Crystal record: Rb2NaAuH6 (I4/mmm)

Rb2NaAuH6 was modelled from Rb2AgAuH6 (I4/mmm; itself a constructed crystal) by replacing Ag by Na.

How was it computed?
PBEsol: plane-wave DFT (VASP), gave the structure
HSE06: hybrid DFT (VASP), at the PBEsol geometry
PET-MAD-S 1.6: machine-learned potential, relaxed for itself

Computing times, on virtual CPUs of a shared Intel Xeon server
Method | k-points | One run
PBEsol (VASP) | 7×7×7 | not given
r2SCAN (GPAW) | 7×7×7 | 5.2 min on 4 CPUs
TASK (VASP) | 7×7×7 | not given
HSE06 (VASP) | 6×6×6 | not given
TPSSh (VASP) | 3×3×3 | not given
RPA@r2SCAN (VASP) | n/a | not given
PET-MAD-S 1.6 | n/a | under 1 s on 1 CPU
One run is the wall time to compute the 10-atom cell from scratch, at fixed geometry with those k-points, plus any analysis of its bands, orbitals and charges, which differs between methods. HSE06 (VASP) takes its exact exchange from every second k-point along each axis. Semilocal runs correct the energies, forces and stresses of TPSSh (VASP) for a coarse k-mesh, and a single run's time leaves them out. The RPA's time for a cell covers about twenty starts of its program, on the primitive cell and several k-meshes, which count as one run.

The HSE06 k-mesh misses a band edge, which was reached by a step of 0.21 eV along the PBEsol bands.

What does the calculation predict?
Property | Method and value
Band gap (eV) | PBEsol gives 1.83, HSE06 gives 2.82
Formation energy (eV/atom) | PBEsol gives −0.155, PET-MAD-S 1.6 gives −0.134
Volume per atom (Å³) | PBEsol gives 16.68, PET-MAD-S 1.6 gives 17.26
Bulk modulus (GPa) | PBEsol gives 14, PET-MAD-S 1.6 gives 15
Shear modulus (GPa) | PBEsol gives 10, PET-MAD-S 1.6 gives 13
Debye temperature from elasticity (K) | PBEsol gives 208, PET-MAD-S 1.6 gives 232

In PBEsol the gap is direct; the valence edge is mainly H s; the conduction edge is mainly Au d and H s.

What is known of its stability?
At 0 K, PET-MAD-S 1.6 finds no imaginary vibration in a supercell of 80 atoms. The RPA's numerical error is about 5 meV per atom in a crystal with a clear gap and 15 in one without, or at times three times that, so it doesn't resolve smaller differences. In RPA@r2SCAN (VASP), at the PBEsol geometry and so with some strain energy, this crystal's formation energy from the elements is −0.133 eV/atom.

Where are the atoms?
The crystal is tetragonal (I4/mmm). Its primitive cell in fractional coordinates:
a, b, c = 6.489, 6.489, 6.489 Å; α, β, γ = 127.5°, 127.5°, 77.44°
H 0.2098 0.2098 0
H 0.7902 0.7902 0
H 0.2982 0.2982 0.5965
H 0.7018 0.7018 0.4035
H 0.2982 0.7018 0
H 0.7018 0.2982 0
Rb 0.75 0.25 0.5
Rb 0.25 0.75 0.5
Na 0 0 0
Au 0.5 0.5 0

Na has 6 H at 2.12 to 2.42 Å.